Relaxed crystal structures

Zn2AlPN4 (Pmn21), relaxed in HSE06:
{"group": "Pmn2_1", "cell": {"a": 6.032, "b": 5.461, "c": 5.053}, "sites": [["Zn", "4b", 0.2479, 0.1691, 0], ["Al", "2a", 0, 0.3514, 0.5014], ["P", "2a", 0, 0.6661, 0.999], ["N", "2a", 0, 0.3903, 0.1307], ["N", "2a", 0, 0.6523, 0.6746], ["N", "4b", 0.2293, 0.8105, 0.0967]]}

GaGePN4 (R3), relaxed in HSE06:
{"group": "R3", "cell": {"a": 13.601, "c": 8.991}, "sites": [["P", "9b", 0.1943, 0.9816, 0.75], ["Ga", "9b", 0.1917, 0.9763, 0.4185], ["Ge", "9b", 0.1951, 0.9868, 0.0829], ["P", "9b", 0.8045, 0.0136, 0.249], ["Ge", "9b", 0.8076, 0.0241, 0.5817], ["Ga", "9b", 0.8067, 0.0168, 0.9157], ["N", "9b", 0.3205, 0.9943, 0.7488], ["N", "9b", 0.6777, -0.0006, 0.2508], ["N", "9b", 0.116, 0.899, 0.2424], ["N", "9b", 0.8882, 0.1046, 0.7442], ["N", "9b", 0.1273, 0.9245, 0.9045], ["N", "9b", 0.8754, 0.0791, 0.4003], ["N", "9b", 0.1205, 0.9088, 0.6044], ["N", "9b", 0.8747, 0.081, 0.1017]]}

AlTiPN4 (R3), relaxed in HSE06:
{"group": "R3", "cell": {"a": 13.561, "c": 9.188}, "sites": [["P", "9b", 0.195, 0.9816, 0.75], ["Ti", "9b", 0.1912, 0.9743, 0.4193], ["Al", "9b", 0.1904, 0.9826, 0.0847], ["P", "9b", 0.8062, 0.0172, 0.2509], ["Al", "9b", 0.806, 0.0245, 0.5818], ["Ti", "9b", 0.8119, 0.0199, 0.9158], ["N", "9b", 0.321, 0.9934, 0.7538], ["N", "9b", 0.6804, 1.0062, 0.2518], ["N", "9b", 0.1135, 0.8971, 0.2484], ["N", "9b", 0.8875, 0.1061, 0.7439], ["N", "9b", 0.1254, 0.9241, 0.9017], ["N", "9b", 0.8765, 0.0837, 0.4001], ["N", "9b", 0.1232, 0.9102, 0.6053], ["N", "9b", 0.8757, 0.0776, 0.1025]]}

Ca2GaPN4 (I-4), relaxed in HSE06:
{"group": "I-4", "cell": {"a": 5.305, "c": 7.053}, "sites": [["P", "2a", 0, 0, 0], ["Ga", "2c", 0, 0.5, 0.25], ["Ca", "2b", 0, 0, 0.5], ["Ca", "2d", 0, 0.5, 0.75], ["N", "8g", 0.1558, 0.2199, 0.1197]]}
